Relaxed structures from a DFT study of Cu on In's site in In2O3 (Ia-3)

They can include metastable forms and reference structures, such as a clean host or a free molecule. Learned potentials proposed many of the starting structures, and made any amorphous part.

A periodic cell (CuIn127O192, charge -1, net moment 1 μB), relaxed in r2SCAN:
320
Lattice="10.1569 10.1569 -10.1569 -10.1569 10.1569 10.1569 10.1569 -10.1569 10.1569" pbc="T T T"
In 9.803 10.157 -7.618
O 11.286 6.666 -6.284
O 9.029 8.583 -6.273
O 6.645 6.273 -6.19
O 8.568 11.355 -6.193
In 12.706 5.44 -5.091
In 7.618 9.809 -5.077
In 10.169 7.625 -4.742
In 5.078 12.691 -4.735
O 8.592 6.277 -3.965
O 6.646 11.349 -3.959
O 3.964 6.645 -3.875
O 6.198 8.582 -3.878
O 6.276 3.959 -3.503
O 11.357 6.199 -3.511
O 8.97 9.039 -3.508
O 3.881 11.266 -3.509
In 14.889 5.093 -2.554
In 2.549 2.528 -2.522
In 7.612 2.533 -2.526
In 12.695 2.545 -2.542
In 4.732 5.064 -2.524
In 9.815 5.08 -2.543
In 2.538 7.612 -2.537
In 7.624 7.615 -2.538
In 5.423 10.153 -2.537
In 2.538 12.692 -2.539
In 4.731 15.228 -2.547
O 11.35 3.961 -1.571
O 6.277 6.19 -1.569
O 3.882 9.035 -1.57
O 8.964 11.269 -1.574
O 6.189 1.562 -1.186
O 16.355 1.575 -1.2
O 3.97 3.485 -1.178
O 14.121 3.513 -1.204
O 9.039 6.643 -1.196
O 11.275 8.588 -1.209
O 6.196 11.723 -1.196
O 3.961 13.652 -1.198
O 3.499 16.404 -1.154
O 1.596 1.188 -1.087
O 11.726 1.2 -1.117
O 8.588 3.88 -1.116
O 3.507 6.266 -1.112
O 13.664 6.277 -1.126
O 6.65 8.956 -1.115
O 1.571 11.348 -1.118
In 10.148 2.533 -0.34
In 5.08 7.61 -0.344
In 7.588 0.335 0.024
In 17.775 0.349 -0.001
In 2.549 4.717 0.013
In 12.694 4.736 -0.007
In 7.611 5.407 0.006
In 2.54 9.81 0
In 7.621 10.501 -0.002
In 2.537 14.895 -0.002
In 15.233 2.542 0.339
In 0.003 7.612 0.345
In 10.157 7.618 0.336
In 5.08 12.697 0.346
In 0.006 17.781 0.347
In 5.059 2.477 0.395
O 13.663 1.199 1.113
O 6.644 3.86 1.119
O 1.573 6.27 1.116
O 11.725 6.275 1.11
O 8.586 8.959 1.115
O 3.508 11.351 1.118
O 1.555 16.422 1.112
O 3.573 1.12 1.218
O -1.127 1.574 1.194
O 9.032 1.569 1.204
O 1.13 3.491 1.206
O 11.272 3.507 1.193
O 6.193 6.64 1.198
O 3.964 8.583 1.196
O -1.115 11.727 1.199
O 1.117 13.658 1.198
O 1.166 -1.116 1.569
O 11.356 -1.116 1.573
O 6.258 1.069 1.613
O 16.425 1.119 1.567
O 3.881 3.957 1.575
O 14.036 3.964 1.565
O -1.193 6.19 1.57
O 8.958 6.194 1.567
O 1.199 9.039 1.57
O 6.277 11.271 1.571
O 3.884 14.121 1.568
O -1.205 16.353 1.574
In 2.566 -2.501 2.52
In 7.589 -2.511 2.523
In 12.695 -2.539 2.542
In 17.77 -2.539 2.54
Cu 4.87 -0.001 2.538
In 9.809 0 2.539
In 14.889 0 2.539
In 12.695 2.54 2.536
In 17.77 2.54 2.539
In 0.352 5.066 2.541
In 5.422 5.064 2.542
In 10.496 5.075 2.536
In -2.535 7.615 2.537
In 2.541 7.613 2.54
In 7.616 7.615 2.538
In 12.693 7.618 2.536
In -0.342 10.157 2.539
In 4.734 10.157 2.539
In 9.812 10.157 2.539
In -2.535 12.699 2.541
In 2.541 12.701 2.539
In 0.352 15.248 2.538
In 2.566 2.501 2.559
In 7.59 2.512 2.555
O 6.257 -1.068 3.465
O 16.425 -1.118 3.511
O 1.166 1.116 3.509
O 11.356 1.116 3.505
O -1.205 3.961 3.504
O 8.96 3.957 3.505
O 3.884 6.193 3.511
O 14.037 6.195 3.498
O 6.277 9.043 3.507
O 1.199 11.275 3.508
O -1.193 14.124 3.509
O 3.881 16.357 3.503
O 11.272 -3.507 3.886
O 9.031 -1.568 3.875
O 3.572 -1.12 3.861
O 14.118 1.569 3.88
O 6.207 3.522 3.894
O 16.343 3.509 3.878
O 11.27 6.649 3.876
O 1.117 6.656 3.881
O -1.115 8.588 3.88
O 9.041 8.588 3.881
O 3.964 11.731 3.882
O 6.193 13.674 3.88
O 6.643 -3.859 3.959
O 13.663 -1.198 3.965
O 8.597 1.198 3.971
O 3.896 1.686 3.973
O 1.555 3.893 3.966
O 11.73 3.882 3.958
O -3.507 6.274 3.957
O 6.651 6.281 3.963
O 3.509 8.963 3.961
O -1.567 11.355 3.963
O 8.586 11.356 3.963
O 1.573 14.045 3.963
In 5.059 -2.476 4.683
In 15.233 -2.541 4.739
In 0.006 2.533 4.731
In 10.156 2.542 4.732
In 5.08 7.618 4.733
In 0.003 12.703 4.733
In 2.588 0.358 5.036
In 12.694 -4.735 5.086
In 7.587 -0.335 5.054
In 12.692 0.344 5.078
In -2.539 4.731 5.075
In 7.621 4.735 5.077
In 2.537 5.419 5.08
In 12.696 5.423 5.074
In -2.538 9.812 5.077
In 7.621 9.813 5.081
In 2.54 10.504 5.079
In -2.538 14.89 5.083
In 10.147 -2.532 5.418
In 5.069 2.553 5.437
In 0.002 7.619 5.423
In 10.158 7.619 5.423
In -5.078 12.696 5.427
In 5.08 12.704 5.423
O 8.588 -3.88 6.195
O 1.596 -1.187 6.166
O 11.726 -1.199 6.195
O 6.654 1.208 6.201
O 3.499 3.91 6.233
O 13.662 3.875 6.189
O -1.57 6.273 6.19
O 8.585 6.28 6.195
O 1.571 8.967 6.196
O -3.505 11.353 6.196
O 6.65 11.358 6.193
O 3.507 14.048 6.191
O 3.97 -3.485 6.256
O 6.188 -1.561 6.264
O 1.124 1.573 6.276
O 11.272 1.57 6.274
O -1.117 3.506 6.274
O 9.045 3.513 6.278
O -6.194 6.644 6.259
O 3.961 6.663 6.277
O -3.954 8.583 6.265
O 6.196 8.591 6.275
O 1.116 11.731 6.275
O -1.119 13.662 6.279
O 6.277 -6.19 6.648
O 11.35 -3.961 6.65
O 8.953 -1.109 6.639
O -3.882 3.955 6.644
O 11.352 6.193 6.642
O -1.194 9.04 6.646
O -6.27 11.277 6.642
O 3.882 11.28 6.648
O 3.886 1.118 6.693
O 6.277 3.973 6.658
O 1.195 6.201 6.651
O 8.964 9.046 6.653
In 7.624 -7.615 7.617
In 9.815 -5.079 7.621
In 2.549 -2.528 7.601
In 7.612 -2.533 7.605
In 0.361 0.008 7.598
In 5.428 0.006 7.619
In 10.496 -0.003 7.614
In -2.537 2.535 7.616
In 2.541 2.538 7.621
In 7.618 2.543 7.618
In -0.343 5.075 7.615
In 4.731 5.087 7.626
In 9.814 5.082 7.62
In -7.616 7.619 7.615
In -2.539 7.614 7.617
In 2.538 7.622 7.618
In 7.62 7.622 7.619
In -4.729 10.152 7.616
In 0.339 10.16 7.621
In 5.423 10.161 7.616
O -6.271 9.04 8.543
O 11.357 -6.198 8.59
O 6.276 -3.959 8.581
O 3.887 -1.12 8.593
O 8.963 1.118 8.589
O 1.195 3.964 8.593
O 11.352 3.957 8.584
O -3.88 6.184 8.577
O 6.275 6.202 8.591
O 3.881 9.048 8.588
O -1.204 11.267 8.596
O 8.97 11.275 8.587
O 8.592 -6.276 9.044
O 9.038 -3.504 8.957
O 11.273 -1.574 8.96
O 6.652 -1.196 9.039
O 1.569 1.198 9.048
O 6.203 1.575 8.971
O 3.963 3.513 8.976
O -1.571 3.878 9.04
O 8.586 3.884 9.045
O 3.505 6.283 9.047
O -1.112 6.644 8.957
O 9.04 6.652 8.962
O 1.115 8.588 8.962
O 11.281 8.584 8.96
O -3.502 8.949 9.034
O 6.646 8.966 9.038
In 10.17 -7.625 9.821
In 5.079 -2.539 9.809
In 0 2.538 9.812
In 10.159 2.539 9.813
In -5.088 7.604 9.798
In 5.078 7.623 9.814
In 7.619 -4.733 10.152
In 2.541 -0.345 10.152
In 7.619 0.346 10.158
In 2.539 4.734 10.161
In -2.536 5.422 10.158
In 7.618 5.427 10.161
In -7.569 9.799 10.2
In 2.535 9.814 10.158
In 5.079 2.54 10.507
In -0.001 7.615 10.503
O 6.645 -6.273 11.268
O 6.197 -3.506 11.349
O 8.589 -1.198 11.272
O 3.507 1.196 11.276
O -3.506 3.876 11.273
O 6.65 3.884 11.278
O 1.573 6.275 11.277
O -3.95 6.635 11.341
O -6.259 8.473 11.265
O -1.56 8.959 11.264
O 8.568 8.959 11.272
O 3.962 -1.572 11.354
O -1.116 1.57 11.355
O 1.113 3.508 11.359
O 6.186 6.648 11.357
O 3.961 8.589 11.356
O 1.195 -1.115 11.722
O 6.277 1.117 11.733
O 3.88 3.962 11.738
O -1.197 6.2 11.73
In 5.422 -5.078 12.691
In 4.732 0 12.696
In -2.541 2.542 12.698
In 2.536 2.54 12.7
In -4.735 5.093 12.693
In 0.339 5.082 12.7
In 5.422 5.078 12.701
O 6.277 -1.117 13.659
O 1.195 1.116 13.67
O -1.199 3.963 13.669
O 3.879 6.194 13.67
O 3.962 1.573 14.038
O 6.197 3.507 14.043
O 3.507 -1.195 14.117
O 1.568 3.882 14.125
In 5.079 -2.54 14.886
In 0 2.539 14.899
In 2.541 0.346 15.24
In -2.546 4.75 15.229
O 1.569 -1.198 16.344
O 1.118 1.569 16.445
O -1.118 3.514 16.431
O 3.507 3.881 16.361
In 0.361 -0.008 17.794
